Computed properties of Ag3Ga2AlSeS5 (P1)

Ag3Ga2AlSeS5 was built from Ag3Ga2AlSe6 (I-4; itself a constructed crystal) by replacing 83.3% of the Se by S in an ordered pattern.

Structure relaxed by r2SCAN in the program VASP. Also run on that structure: the hybrid HSE06 (VASP).

Computing times, on virtual CPUs of a shared Intel Xeon server
Method | k-points | One run
r2SCAN (VASP) | 4×4×4 | 4 min on 16 CPUs
HSE06 (VASP) | 2×2×2 | 9.6 min on 16 CPUs
One run is the wall time to compute the 24-atom cell from scratch, at fixed geometry with those k-points, plus any analysis of its bands, orbitals and charges, which differs between methods.

The formation energy's elemental references include the S8 molecule.

The crystal is triclinic (P1). Its primitive cell in extended XYZ format, in Å:
24
Lattice="0.0003 -5.7852 -0.0137 -5.7878 0.0003 -0.0084 2.87 -2.9318 -15.6946" pbc="T T T"
Al -0.084 -2.929 -13.127
Al -0.019 -2.868 -2.58
Ga -2.933 -2.902 -0.012
Ga -2.905 -5.842 -7.861
Ga -2.888 -2.918 -10.448
Ga 0.004 -5.845 -5.269
S -1.474 -4.115 -11.798
S -1.199 -1.482 -3.917
S -1.449 -4.066 -1.304
S -1.278 -7.288 -14.429
S -4.376 -1.677 -1.301
S 1.112 -4.363 -14.401
S -4.36 -1.283 -6.58
S -4.094 -4.371 -9.152
S -1.453 -4.638 -6.56
S -1.666 -7.275 -9.149
Se 1.404 -7.413 -11.811
Se -4.498 -4.36 -3.906
Ag -0.058 -0.019 -0.001
Ag -0.021 -2.972 -7.858
Ag -2.809 -2.86 -5.319
Ag -0.084 -5.71 -10.393
Ag -2.863 -5.706 -13.197
Ag -2.782 -5.874 -2.529

Method | Band gap (eV) | Formation energy (eV/atom) | Volume per atom (Å³) | Harmonic-mean electron mass (m_e)
r2SCAN | 1.72 | −0.707 | 21.89 | 0.191
HSE06 | 2.41 | n/a | n/a | n/a

In r2SCAN the gap is direct; the valence edge is mainly S p and Ag d; the conduction edge is mainly S s, Ag s and Ga s. PBEsol in the program VASP disagrees on the band gap, giving 1.11 eV.

At 0 K, the machine-learned potential PET-OMat-S+D3(BJ) finds no imaginary vibration at the zone centre. Its r2SCAN energy of mixing from Ag3Ga2AlSe6 and Ag3Ga2AlS6 in the I-4 structure is +5 meV/atom.